Relaxed crystal structures

Nd2SnTe (I41/amd), relaxed in r2SCAN:
{"group": "I4_1/amd", "origin": 2, "cell": {"a": 6.388, "c": 12.844}, "sites": [["Nd", "8e", 0, 0.25, 0.1214], ["Sn", "4a", 0, 0.75, 0.125], ["Te", "4b", 0, 0.25, 0.375]]}

Tb2SnTe (I41/amd), relaxed in r2SCAN:
{"group": "I4_1/amd", "origin": 2, "cell": {"a": 6.208, "c": 12.479}, "sites": [["Tb", "8e", 0, 0.25, 0.1203], ["Sn", "4a", 0, 0.75, 0.125], ["Te", "4b", 0, 0.25, 0.375]]}
